Relaxed structures from a DFT study of the reaction SnCl4(g) + H* → SnCl3* + HCl(g) (exchange with a surface group; the two bonds swap partners) at a surface Si atom that is rebonded to a step on H-covered Si(001)-2×1 with rebonded SB steps

They can include metastable forms and reference structures, such as a clean host or a free molecule. Learned potentials proposed many of the starting structures, and made any amorphous part.

A slab (Cl4H92Si204Sn), relaxed in r2SCAN+rVV10 with the first 128 atoms held:
301
Lattice="15.3748 0 0 0 30.7495 0 0 0 27.5" pbc="T T F"
H 1.922 0.789 6
H 5.766 0.789 6
H 9.609 0.789 6
H 13.453 0.789 6
H 1.922 3.055 6
H 5.766 3.055 6
H 9.609 3.055 6
H 13.453 3.055 6
H 1.922 4.633 6
H 5.766 4.633 6
H 9.609 4.633 6
H 13.453 4.633 6
H 1.922 6.899 6
H 5.766 6.899 6
H 9.609 6.899 6
H 13.453 6.899 6
H 1.922 8.476 6
H 5.766 8.476 6
H 9.609 8.476 6
H 13.453 8.476 6
H 1.922 10.742 6
H 5.766 10.742 6
H 9.609 10.742 6
H 13.453 10.742 6
H 1.922 12.32 6
H 5.766 12.32 6
H 9.609 12.32 6
H 13.453 12.32 6
H 1.922 14.586 6
H 5.766 14.586 6
H 9.609 14.586 6
H 13.453 14.586 6
H 1.922 16.164 6
H 5.766 16.164 6
H 9.609 16.164 6
H 13.453 16.164 6
H 1.922 18.43 6
H 5.766 18.43 6
H 9.609 18.43 6
H 13.453 18.43 6
H 1.922 20.007 6
H 5.766 20.007 6
H 9.609 20.007 6
H 13.453 20.007 6
H 1.922 22.273 6
H 5.766 22.273 6
H 9.609 22.273 6
H 13.453 22.273 6
H 1.922 23.851 6
H 5.766 23.851 6
H 9.609 23.851 6
H 13.453 23.851 6
H 1.922 26.117 6
H 5.766 26.117 6
H 9.609 26.117 6
H 13.453 26.117 6
H 1.922 27.695 6
H 5.766 27.695 6
H 9.609 27.695 6
H 13.453 27.695 6
H 1.922 29.961 6
H 5.766 29.961 6
H 9.609 29.961 6
H 13.453 29.961 6
Si 1.922 1.922 6.968
Si 5.766 1.922 6.968
Si 9.609 1.922 6.968
Si 13.453 1.922 6.968
Si 1.922 5.766 6.968
Si 5.766 5.766 6.968
Si 9.609 5.766 6.968
Si 13.453 5.766 6.968
Si 1.922 9.609 6.968
Si 5.766 9.609 6.968
Si 9.609 9.609 6.968
Si 13.453 9.609 6.968
Si 1.922 13.453 6.968
Si 5.766 13.453 6.968
Si 9.609 13.453 6.968
Si 13.453 13.453 6.968
Si 1.922 17.297 6.968
Si 5.766 17.297 6.968
Si 9.609 17.297 6.968
Si 13.453 17.297 6.968
Si 1.922 21.14 6.968
Si 5.766 21.14 6.968
Si 9.609 21.14 6.968
Si 13.453 21.14 6.968
Si 1.922 24.984 6.968
Si 5.766 24.984 6.968
Si 9.609 24.984 6.968
Si 13.453 24.984 6.968
Si 1.922 28.828 6.968
Si 5.766 28.828 6.968
Si 9.609 28.828 6.968
Si 13.453 28.828 6.968
Si 0 1.922 8.327
Si 3.844 1.922 8.327
Si 7.687 1.922 8.327
Si 11.531 1.922 8.327
Si 0 5.766 8.327
Si 3.844 5.766 8.327
Si 7.687 5.766 8.327
Si 11.531 5.766 8.327
Si 0 9.609 8.327
Si 3.844 9.609 8.327
Si 7.687 9.609 8.327
Si 11.531 9.609 8.327
Si 0 13.453 8.327
Si 3.844 13.453 8.327
Si 7.687 13.453 8.327
Si 11.531 13.453 8.327
Si 0 17.297 8.327
Si 3.844 17.297 8.327
Si 7.687 17.297 8.327
Si 11.531 17.297 8.327
Si 0 21.14 8.327
Si 3.844 21.14 8.327
Si 7.687 21.14 8.327
Si 11.531 21.14 8.327
Si 0 24.984 8.327
Si 3.844 24.984 8.327
Si 7.687 24.984 8.327
Si 11.531 24.984 8.327
Si 0 28.828 8.327
Si 3.844 28.828 8.327
Si 7.687 28.828 8.327
Si 11.531 28.828 8.327
Si 0 3.844 9.63
Si 3.844 3.844 9.63
Si 7.688 3.844 9.63
Si 11.531 3.844 9.63
Si 3.863 11.527 9.615
Si 7.668 11.526 9.617
Si 11.551 11.526 9.615
Si 15.355 11.527 9.615
Si 3.863 26.911 9.616
Si 7.668 26.911 9.616
Si 11.551 26.911 9.616
Si 15.355 26.911 9.616
Si 3.869 15.38 9.669
Si 7.663 15.38 9.67
Si 11.556 15.381 9.669
Si 15.35 15.38 9.669
Si 3.876 19.218 9.711
Si 7.654 19.218 9.711
Si 11.564 19.219 9.71
Si 15.342 19.218 9.711
Si 3.869 23.056 9.669
Si 7.662 23.057 9.669
Si 11.556 23.056 9.669
Si 15.35 23.056 9.669
Si 3.845 7.718 9.794
Si 7.685 7.718 9.794
Si 11.533 7.718 9.794
Si 15.373 7.717 9.793
Si 3.846 30.719 9.795
Si 7.685 30.719 9.795
Si 11.533 30.719 9.795
Si 15.373 30.719 9.795
Si 1.922 3.843 10.944
Si 5.766 3.844 10.944
Si 9.609 3.843 10.944
Si 13.453 3.843 10.944
Si 1.922 11.498 10.868
Si 9.611 11.496 10.87
Si 1.922 26.94 10.869
Si 9.609 26.94 10.869
Si 5.764 11.581 10.957
Si 13.453 11.58 10.957
Si 1.922 15.381 10.953
Si 9.611 15.381 10.953
Si 1.922 19.218 11.006
Si 9.609 19.218 11.005
Si 1.922 23.056 10.953
Si 9.609 23.056 10.953
Si 5.766 26.857 10.958
Si 13.453 26.857 10.958
Si 5.765 15.428 11.074
Si 13.453 15.428 11.073
Si 5.765 23.009 11.073
Si 13.453 23.009 11.073
Si 1.921 7.757 11.233
Si 5.765 7.777 11.244
Si 9.61 7.756 11.234
Si 13.453 7.777 11.244
Si 5.765 19.218 11.174
Si 13.453 19.219 11.174
Si 1.922 30.679 11.234
Si 5.766 30.659 11.245
Si 9.609 30.679 11.234
Si 13.453 30.659 11.245
Si 1.921 13.394 12.161
Si 9.612 13.394 12.162
Si 1.922 25.043 12.161
Si 9.609 25.043 12.161
Si 5.764 13.47 12.34
Si 13.452 13.47 12.339
Si 1.922 17.269 12.304
Si 9.609 17.27 12.304
Si 1.922 21.167 12.304
Si 9.609 21.168 12.303
Si 5.766 24.967 12.338
Si 13.453 24.966 12.338
Si 1.922 2.01 12.428
Si 5.766 2.004 12.426
Si 9.609 2.01 12.429
Si 13.453 2.003 12.426
Si 1.922 5.678 12.428
Si 5.765 5.684 12.426
Si 9.609 5.677 12.429
Si 13.453 5.684 12.426
Si 1.921 9.848 12.522
Si 9.613 9.846 12.526
Si 1.922 28.588 12.525
Si 9.609 28.588 12.525
Si 5.761 9.878 12.556
Si 13.453 9.879 12.556
Si 5.766 17.273 12.556
Si 13.453 17.273 12.556
Si 5.766 21.164 12.556
Si 13.453 21.164 12.556
Si 5.766 28.558 12.559
Si 13.453 28.557 12.559
Si -0.002 2.638 13.641
Si 3.845 2.639 13.642
Si 7.686 2.639 13.642
Si 11.533 2.638 13.641
Si 3.845 5.05 13.642
Si 11.533 5.049 13.642
Si 15.373 5.049 13.641
Si 7.686 5.05 13.642
Si 0.062 13.133 13.567
Si 3.779 13.131 13.569
Si 7.752 13.138 13.563
Si 11.47 13.132 13.572
Si 0.063 25.303 13.567
Si 3.781 25.303 13.567
Si 7.75 25.303 13.567
Si 11.469 25.303 13.567
Si 0.023 10.634 13.735
Si 3.816 10.631 13.737
Si 7.709 10.642 13.719
Si 11.511 10.632 13.738
Si 0.024 27.802 13.736
Si 3.82 27.802 13.736
Si 7.711 27.802 13.736
Si 11.507 27.802 13.736
Si 0.115 17.18 13.804
Si 3.728 17.18 13.804
Si 7.803 17.182 13.804
Si 11.416 17.181 13.804
Si 0.116 21.256 13.804
Si 3.728 21.256 13.804
Si 7.803 21.257 13.804
Si 11.415 21.256 13.804
Si 0.71 15.066 14.901
Si 3.131 15.067 14.902
Si 8.399 15.07 14.899
Si 10.82 15.07 14.902
Si 0.712 23.369 14.9
Si 3.132 23.369 14.9
Si 8.399 23.37 14.9
Si 10.819 23.37 14.9
H -0.001 2.113 15.039
H 3.844 2.112 15.039
H 7.686 2.112 15.04
H 11.532 2.112 15.039
H -0.001 5.576 15.039
H 3.844 5.576 15.039
H 7.686 5.578 15.04
H 11.532 5.575 15.039
Si 0.715 19.218 14.98
Si 3.129 19.218 14.981
Si 8.402 19.22 14.98
Si 10.817 19.219 14.98
H 0.039 10.141 15.144
H 3.794 10.134 15.144
H 7.716 10.139 15.128
H 11.506 10.132 15.144
H 0.039 28.293 15.146
H 3.804 28.293 15.146
H 7.727 28.293 15.146
H 11.492 28.293 15.146
H 0.226 15.067 16.314
H 3.614 15.068 16.315
H 7.911 15.067 16.312
H 11.305 15.072 16.315
H 0.227 23.369 16.313
H 3.617 23.369 16.313
H 7.914 23.369 16.313
H 11.305 23.369 16.313
H 0.221 19.218 16.39
H 3.623 19.218 16.39
H 7.908 19.219 16.39
H 11.311 19.219 16.39
Cl 5.75 12.423 16.617
Cl 9.556 12.104 16.884
Sn 7.52 11.593 17.839
Cl 7.309 9.318 18.07
Cl 7.456 12.564 19.921

A slab (Cl4H92Si204Sn), relaxed in r2SCAN+rVV10 with the first 128 atoms held:
301
Lattice="15.3748 0 0 0 30.7495 0 0 0 27.5" pbc="T T F"
H 1.922 0.789 6
H 5.766 0.789 6
H 9.609 0.789 6
H 13.453 0.789 6
H 1.922 3.055 6
H 5.766 3.055 6
H 9.609 3.055 6
H 13.453 3.055 6
H 1.922 4.633 6
H 5.766 4.633 6
H 9.609 4.633 6
H 13.453 4.633 6
H 1.922 6.899 6
H 5.766 6.899 6
H 9.609 6.899 6
H 13.453 6.899 6
H 1.922 8.476 6
H 5.766 8.476 6
H 9.609 8.476 6
H 13.453 8.476 6
H 1.922 10.742 6
H 5.766 10.742 6
H 9.609 10.742 6
H 13.453 10.742 6
H 1.922 12.32 6
H 5.766 12.32 6
H 9.609 12.32 6
H 13.453 12.32 6
H 1.922 14.586 6
H 5.766 14.586 6
H 9.609 14.586 6
H 13.453 14.586 6
H 1.922 16.164 6
H 5.766 16.164 6
H 9.609 16.164 6
H 13.453 16.164 6
H 1.922 18.43 6
H 5.766 18.43 6
H 9.609 18.43 6
H 13.453 18.43 6
H 1.922 20.007 6
H 5.766 20.007 6
H 9.609 20.007 6
H 13.453 20.007 6
H 1.922 22.273 6
H 5.766 22.273 6
H 9.609 22.273 6
H 13.453 22.273 6
H 1.922 23.851 6
H 5.766 23.851 6
H 9.609 23.851 6
H 13.453 23.851 6
H 1.922 26.117 6
H 5.766 26.117 6
H 9.609 26.117 6
H 13.453 26.117 6
H 1.922 27.695 6
H 5.766 27.695 6
H 9.609 27.695 6
H 13.453 27.695 6
H 1.922 29.961 6
H 5.766 29.961 6
H 9.609 29.961 6
H 13.453 29.961 6
Si 1.922 1.922 6.968
Si 5.766 1.922 6.968
Si 9.609 1.922 6.968
Si 13.453 1.922 6.968
Si 1.922 5.766 6.968
Si 5.766 5.766 6.968
Si 9.609 5.766 6.968
Si 13.453 5.766 6.968
Si 1.922 9.609 6.968
Si 5.766 9.609 6.968
Si 9.609 9.609 6.968
Si 13.453 9.609 6.968
Si 1.922 13.453 6.968
Si 5.766 13.453 6.968
Si 9.609 13.453 6.968
Si 13.453 13.453 6.968
Si 1.922 17.297 6.968
Si 5.766 17.297 6.968
Si 9.609 17.297 6.968
Si 13.453 17.297 6.968
Si 1.922 21.14 6.968
Si 5.766 21.14 6.968
Si 9.609 21.14 6.968
Si 13.453 21.14 6.968
Si 1.922 24.984 6.968
Si 5.766 24.984 6.968
Si 9.609 24.984 6.968
Si 13.453 24.984 6.968
Si 1.922 28.828 6.968
Si 5.766 28.828 6.968
Si 9.609 28.828 6.968
Si 13.453 28.828 6.968
Si 0 1.922 8.327
Si 3.844 1.922 8.327
Si 7.687 1.922 8.327
Si 11.531 1.922 8.327
Si 0 5.766 8.327
Si 3.844 5.766 8.327
Si 7.687 5.766 8.327
Si 11.531 5.766 8.327
Si 0 9.609 8.327
Si 3.844 9.609 8.327
Si 7.687 9.609 8.327
Si 11.531 9.609 8.327
Si 0 13.453 8.327
Si 3.844 13.453 8.327
Si 7.687 13.453 8.327
Si 11.531 13.453 8.327
Si 0 17.297 8.327
Si 3.844 17.297 8.327
Si 7.687 17.297 8.327
Si 11.531 17.297 8.327
Si 0 21.14 8.327
Si 3.844 21.14 8.327
Si 7.687 21.14 8.327
Si 11.531 21.14 8.327
Si 0 24.984 8.327
Si 3.844 24.984 8.327
Si 7.687 24.984 8.327
Si 11.531 24.984 8.327
Si 0 28.828 8.327
Si 3.844 28.828 8.327
Si 7.687 28.828 8.327
Si 11.531 28.828 8.327
Si 0.001 3.844 9.63
Si 3.844 3.844 9.631
Si 7.687 3.844 9.631
Si 11.531 3.844 9.63
Si 3.864 11.526 9.616
Si 7.665 11.526 9.617
Si 11.553 11.527 9.613
Si 15.352 11.527 9.613
Si 3.863 26.911 9.616
Si 7.668 26.91 9.616
Si 11.551 26.911 9.616
Si 15.355 26.911 9.616
Si 3.868 15.38 9.669
Si 7.662 15.38 9.669
Si 11.557 15.381 9.668
Si 15.349 15.381 9.668
Si 3.876 19.218 9.711
Si 7.655 19.218 9.711
Si 11.564 19.218 9.711
Si 15.342 19.218 9.711
Si 3.868 23.056 9.669
Si 7.662 23.056 9.669
Si 11.556 23.056 9.669
Si 15.35 23.056 9.669
Si 3.847 7.718 9.796
Si 7.684 7.718 9.795
Si 11.534 7.717 9.793
Si 15.372 7.717 9.793
Si 3.846 30.719 9.794
Si 7.685 30.719 9.795
Si 11.533 30.719 9.794
Si 15.373 30.719 9.795
Si 1.923 3.844 10.945
Si 5.766 3.845 10.947
Si 9.61 3.843 10.944
Si 13.453 3.844 10.944
Si 1.919 11.501 10.863
Si 9.612 11.502 10.861
Si 9.611 15.384 10.95
Si 1.922 26.94 10.869
Si 9.609 26.94 10.869
Si 5.764 11.574 10.965
Si 13.452 11.58 10.959
Si 1.921 15.382 10.952
Si 1.922 19.218 11.007
Si 9.609 19.218 11.007
Si 1.922 23.056 10.953
Si 9.609 23.056 10.953
Si 5.765 26.857 10.958
Si 13.453 26.857 10.958
Si 5.765 15.426 11.074
Si 13.453 15.428 11.073
Si 5.765 23.009 11.073
Si 13.453 23.009 11.073
Si 1.921 7.756 11.231
Si 9.61 7.753 11.23
Si 13.453 7.777 11.245
Si 5.765 19.217 11.175
Si 13.453 19.218 11.174
Si 1.922 30.68 11.235
Si 5.765 30.659 11.245
Si 9.61 30.679 11.234
Si 13.453 30.659 11.245
Si 5.766 7.776 11.251
Si 1.92 13.395 12.159
Si 9.612 13.398 12.155
Si 1.922 25.043 12.161
Si 9.609 25.043 12.161
Si 5.762 13.469 12.341
Si 13.452 13.47 12.339
Si 1.922 17.268 12.305
Si 9.609 17.269 12.305
Si 1.922 21.168 12.304
Si 9.609 21.168 12.304
Si 5.766 24.966 12.338
Si 13.453 24.966 12.338
Si 1.923 2.01 12.429
Si 5.766 2.003 12.427
Si 9.61 2.009 12.428
Si 13.453 2.003 12.426
Si 1.922 5.678 12.43
Si 5.767 5.684 12.433
Si 9.61 5.677 12.429
Si 13.453 5.684 12.427
Si 1.916 9.849 12.511
Si 9.619 9.847 12.509
Si 1.922 28.588 12.525
Si 9.609 28.588 12.525
Si 5.758 9.875 12.576
Si 13.451 9.879 12.561
Si 5.765 17.271 12.557
Si 13.453 17.272 12.557
Si 5.765 21.164 12.556
Si 13.453 21.164 12.556
Si 5.766 28.557 12.559
Si 13.453 28.557 12.559
Si -0.001 2.638 13.642
Si 3.846 2.639 13.644
Si 7.687 2.635 13.641
Si 11.533 2.638 13.642
Si -0.001 5.049 13.642
Si 7.689 5.046 13.645
Si 11.533 5.049 13.642
Si 3.845 5.05 13.646
Si 0.063 13.132 13.566
Si 3.776 13.132 13.568
Si 7.754 13.141 13.56
Si 11.467 13.134 13.567
Si 0.063 25.303 13.567
Si 3.781 25.303 13.567
Si 7.75 25.303 13.567
Si 11.469 25.303 13.567
Si 0.025 10.634 13.733
Si 3.799 10.637 13.733
Si 11.505 10.635 13.737
Si 7.726 10.652 13.703
Si 0.024 27.802 13.736
Si 3.82 27.802 13.736
Si 7.711 27.802 13.736
Si 11.507 27.802 13.736
Si 0.116 17.179 13.805
Si 3.728 17.178 13.806
Si 7.803 17.178 13.805
Si 11.415 17.179 13.805
Si 0.115 21.256 13.804
Si 3.728 21.256 13.804
Si 7.803 21.256 13.804
Si 11.415 21.256 13.804
Si 0.711 15.065 14.902
Si 3.132 15.063 14.903
Si 8.398 15.065 14.904
Si 10.819 15.065 14.903
Si 0.712 23.37 14.9
Si 3.132 23.37 14.9
Si 8.399 23.37 14.9
Si 10.819 23.37 14.9
H -0.001 2.112 15.039
H 3.844 2.112 15.041
H 7.689 2.109 15.039
H 11.532 2.111 15.039
H -0.001 5.575 15.04
H 3.844 5.577 15.044
H 7.696 5.564 15.045
H 11.532 5.575 15.04
Si 0.714 19.218 14.981
Si 3.129 19.217 14.981
Si 8.402 19.218 14.981
Si 10.816 19.218 14.981
H 0.047 10.14 15.142
H 3.731 10.143 15.137
H 11.48 10.141 15.145
H 7.804 10.161 15.112
H 0.04 28.293 15.146
H 3.804 28.293 15.146
H 7.727 28.293 15.146
H 11.491 28.293 15.146
Cl 5.859 8.077 16.114
H 0.224 15.065 16.315
H 3.62 15.06 16.315
H 7.907 15.056 16.315
H 11.305 15.064 16.315
H 0.227 23.37 16.313
H 3.617 23.37 16.313
H 7.914 23.37 16.313
H 11.304 23.37 16.313
H 0.221 19.218 16.391
H 3.623 19.218 16.391
H 7.908 19.218 16.391
H 11.31 19.218 16.391
Cl 5.788 11.904 16.725
Sn 6.446 9.829 17.491
Cl 8.707 9.823 17.908
Cl 5.35 9.49 19.484

A slab (Cl4H92Si204Sn), relaxed in r2SCAN+rVV10 with the first 128 atoms held:
301
Lattice="15.3748 0 0 0 30.7495 0 0 0 27.5" pbc="T T F"
H 1.922 0.789 6
H 5.766 0.789 6
H 9.609 0.789 6
H 13.453 0.789 6
H 1.922 3.055 6
H 5.766 3.055 6
H 9.609 3.055 6
H 13.453 3.055 6
H 1.922 4.633 6
H 5.766 4.633 6
H 9.609 4.633 6
H 13.453 4.633 6
H 1.922 6.899 6
H 5.766 6.899 6
H 9.609 6.899 6
H 13.453 6.899 6
H 1.922 8.476 6
H 5.766 8.476 6
H 9.609 8.476 6
H 13.453 8.476 6
H 1.922 10.742 6
H 5.766 10.742 6
H 9.609 10.742 6
H 13.453 10.742 6
H 1.922 12.32 6
H 5.766 12.32 6
H 9.609 12.32 6
H 13.453 12.32 6
H 1.922 14.586 6
H 5.766 14.586 6
H 9.609 14.586 6
H 13.453 14.586 6
H 1.922 16.164 6
H 5.766 16.164 6
H 9.609 16.164 6
H 13.453 16.164 6
H 1.922 18.43 6
H 5.766 18.43 6
H 9.609 18.43 6
H 13.453 18.43 6
H 1.922 20.007 6
H 5.766 20.007 6
H 9.609 20.007 6
H 13.453 20.007 6
H 1.922 22.273 6
H 5.766 22.273 6
H 9.609 22.273 6
H 13.453 22.273 6
H 1.922 23.851 6
H 5.766 23.851 6
H 9.609 23.851 6
H 13.453 23.851 6
H 1.922 26.117 6
H 5.766 26.117 6
H 9.609 26.117 6
H 13.453 26.117 6
H 1.922 27.695 6
H 5.766 27.695 6
H 9.609 27.695 6
H 13.453 27.695 6
H 1.922 29.961 6
H 5.766 29.961 6
H 9.609 29.961 6
H 13.453 29.961 6
Si 1.922 1.922 6.968
Si 5.766 1.922 6.968
Si 9.609 1.922 6.968
Si 13.453 1.922 6.968
Si 1.922 5.766 6.968
Si 5.766 5.766 6.968
Si 9.609 5.766 6.968
Si 13.453 5.766 6.968
Si 1.922 9.609 6.968
Si 5.766 9.609 6.968
Si 9.609 9.609 6.968
Si 13.453 9.609 6.968
Si 1.922 13.453 6.968
Si 5.766 13.453 6.968
Si 9.609 13.453 6.968
Si 13.453 13.453 6.968
Si 1.922 17.297 6.968
Si 5.766 17.297 6.968
Si 9.609 17.297 6.968
Si 13.453 17.297 6.968
Si 1.922 21.14 6.968
Si 5.766 21.14 6.968
Si 9.609 21.14 6.968
Si 13.453 21.14 6.968
Si 1.922 24.984 6.968
Si 5.766 24.984 6.968
Si 9.609 24.984 6.968
Si 13.453 24.984 6.968
Si 1.922 28.828 6.968
Si 5.766 28.828 6.968
Si 9.609 28.828 6.968
Si 13.453 28.828 6.968
Si 0 1.922 8.327
Si 3.844 1.922 8.327
Si 7.687 1.922 8.327
Si 11.531 1.922 8.327
Si 0 5.766 8.327
Si 3.844 5.766 8.327
Si 7.687 5.766 8.327
Si 11.531 5.766 8.327
Si 0 9.609 8.327
Si 3.844 9.609 8.327
Si 7.687 9.609 8.327
Si 11.531 9.609 8.327
Si 0 13.453 8.327
Si 3.844 13.453 8.327
Si 7.687 13.453 8.327
Si 11.531 13.453 8.327
Si 0 17.297 8.327
Si 3.844 17.297 8.327
Si 7.687 17.297 8.327
Si 11.531 17.297 8.327
Si 0 21.14 8.327
Si 3.844 21.14 8.327
Si 7.687 21.14 8.327
Si 11.531 21.14 8.327
Si 0 24.984 8.327
Si 3.844 24.984 8.327
Si 7.687 24.984 8.327
Si 11.531 24.984 8.327
Si 0 28.828 8.327
Si 3.844 28.828 8.327
Si 7.687 28.828 8.327
Si 11.531 28.828 8.327
Si 0 3.844 9.63
Si 3.844 3.844 9.631
Si 7.686 3.844 9.631
Si 11.53 3.844 9.63
Si 3.866 11.526 9.617
Si 7.667 11.526 9.616
Si 11.553 11.527 9.613
Si 15.352 11.527 9.613
Si 3.863 26.911 9.616
Si 7.668 26.911 9.616
Si 11.551 26.911 9.616
Si 15.355 26.91 9.616
Si 3.869 15.38 9.669
Si 7.663 15.381 9.669
Si 11.556 15.381 9.668
Si 15.349 15.381 9.668
Si 3.877 19.218 9.711
Si 7.654 19.218 9.711
Si 11.564 19.218 9.711
Si 15.342 19.218 9.711
Si 3.868 23.056 9.669
Si 7.662 23.056 9.669
Si 11.556 23.056 9.669
Si 15.35 23.056 9.669
Si 3.848 7.718 9.796
Si 7.684 7.718 9.796
Si 11.534 7.717 9.793
Si 15.372 7.717 9.793
Si 3.846 30.719 9.794
Si 7.685 30.719 9.794
Si 11.533 30.719 9.795
Si 15.372 30.719 9.794
Si 1.921 3.843 10.944
Si 5.765 3.846 10.948
Si 9.608 3.844 10.945
Si 13.452 3.843 10.944
Si 1.919 11.502 10.861
Si 9.612 11.501 10.863
Si 1.922 26.939 10.869
Si 9.609 26.94 10.869
Si 5.767 11.576 10.965
Si 13.453 11.579 10.959
Si 1.92 15.384 10.95
Si 9.61 15.382 10.952
Si 1.922 19.218 11.007
Si 9.609 19.218 11.007
Si 1.922 23.056 10.953
Si 9.609 23.056 10.953
Si 5.765 26.857 10.958
Si 13.453 26.857 10.958
Si 5.766 15.427 11.074
Si 13.453 15.428 11.073
Si 5.765 23.009 11.073
Si 13.453 23.009 11.073
Si 1.921 7.753 11.23
Si 9.61 7.755 11.231
Si 13.453 7.777 11.245
Si 5.765 19.217 11.175
Si 13.453 19.218 11.174
Si 1.921 30.678 11.233
Si 5.766 30.659 11.245
Si 9.609 30.679 11.235
Si 13.453 30.659 11.245
Si 5.766 7.777 11.253
Si 1.919 13.397 12.156
Si 9.61 13.395 12.159
Si 1.922 25.043 12.161
Si 9.609 25.043 12.161
Si 5.768 13.47 12.341
Si 13.453 13.47 12.339
Si 1.922 17.269 12.305
Si 9.609 17.269 12.305
Si 1.922 21.168 12.304
Si 9.609 21.168 12.304
Si 5.765 24.966 12.338
Si 13.453 24.966 12.338
Si 1.921 2.008 12.427
Si 5.766 2.003 12.427
Si 9.608 2.01 12.429
Si 13.452 2.003 12.426
Si 1.921 5.676 12.429
Si 5.764 5.685 12.437
Si 9.608 5.678 12.43
Si 13.452 5.683 12.426
Si 1.913 9.847 12.508
Si 9.615 9.849 12.51
Si 1.922 28.587 12.525
Si 9.609 28.588 12.525
Si 5.773 9.877 12.575
Si 13.454 9.879 12.561
Si 5.766 17.271 12.557
Si 13.453 17.272 12.556
Si 5.765 21.164 12.556
Si 13.453 21.164 12.556
Si 5.765 28.557 12.559
Si 13.453 28.557 12.559
Si 3.844 2.634 13.641
Si 7.686 2.638 13.644
Si 11.532 2.638 13.642
Si 15.373 2.637 13.641
Si 3.841 5.044 13.646
Si 7.687 5.049 13.648
Si 11.532 5.049 13.642
Si 15.372 5.048 13.642
Si 0.063 13.133 13.567
Si 3.777 13.141 13.562
Si 7.754 13.132 13.568
Si 11.468 13.133 13.567
Si 0.062 25.303 13.567
Si 3.781 25.303 13.567
Si 7.75 25.303 13.567
Si 11.469 25.303 13.567
Si 0.027 10.635 13.736
Si 7.731 10.637 13.732
Si 11.506 10.634 13.733
Si 3.806 10.65 13.703
Si 0.024 27.801 13.736
Si 3.82 27.802 13.736
Si 7.711 27.802 13.736
Si 11.507 27.802 13.737
Si 0.115 17.18 13.804
Si 3.728 17.179 13.805
Si 7.803 17.179 13.806
Si 11.415 17.18 13.805
Si 0.115 21.256 13.804
Si 3.728 21.255 13.804
Si 7.803 21.255 13.804
Si 11.415 21.256 13.804
Si 0.711 15.066 14.902
Si 3.131 15.066 14.904
Si 8.399 15.064 14.904
Si 10.82 15.065 14.902
Si 0.711 23.369 14.9
Si 3.132 23.369 14.901
Si 8.399 23.369 14.901
Si 10.819 23.369 14.9
H -0.001 2.111 15.039
H 3.842 2.107 15.038
H 7.687 2.109 15.041
H 11.532 2.112 15.039
H 3.83 5.558 15.047
H 7.691 5.574 15.047
H 11.532 5.575 15.04
H 15.372 5.573 15.04
Si 0.714 19.218 14.981
Si 3.129 19.218 14.981
Si 8.402 19.218 14.981
Si 10.816 19.218 14.981
H 0.053 10.14 15.144
H 7.803 10.141 15.135
H 11.483 10.141 15.142
H 3.724 10.159 15.112
H 0.04 28.293 15.146
H 3.804 28.293 15.146
H 7.727 28.293 15.146
H 11.491 28.293 15.146
Cl 5.68 8.001 16.018
H 0.224 15.065 16.315
H 3.62 15.057 16.316
H 7.911 15.06 16.316
H 11.306 15.065 16.315
H 0.227 23.369 16.314
H 3.616 23.369 16.314
H 7.914 23.369 16.314
H 11.304 23.369 16.314
H 0.221 19.218 16.391
H 3.622 19.218 16.391
H 7.909 19.218 16.391
H 11.31 19.218 16.391
Cl 5.744 11.805 16.778
Sn 5.107 9.698 17.469
Cl 2.853 9.661 17.916
Cl 6.234 9.279 19.43
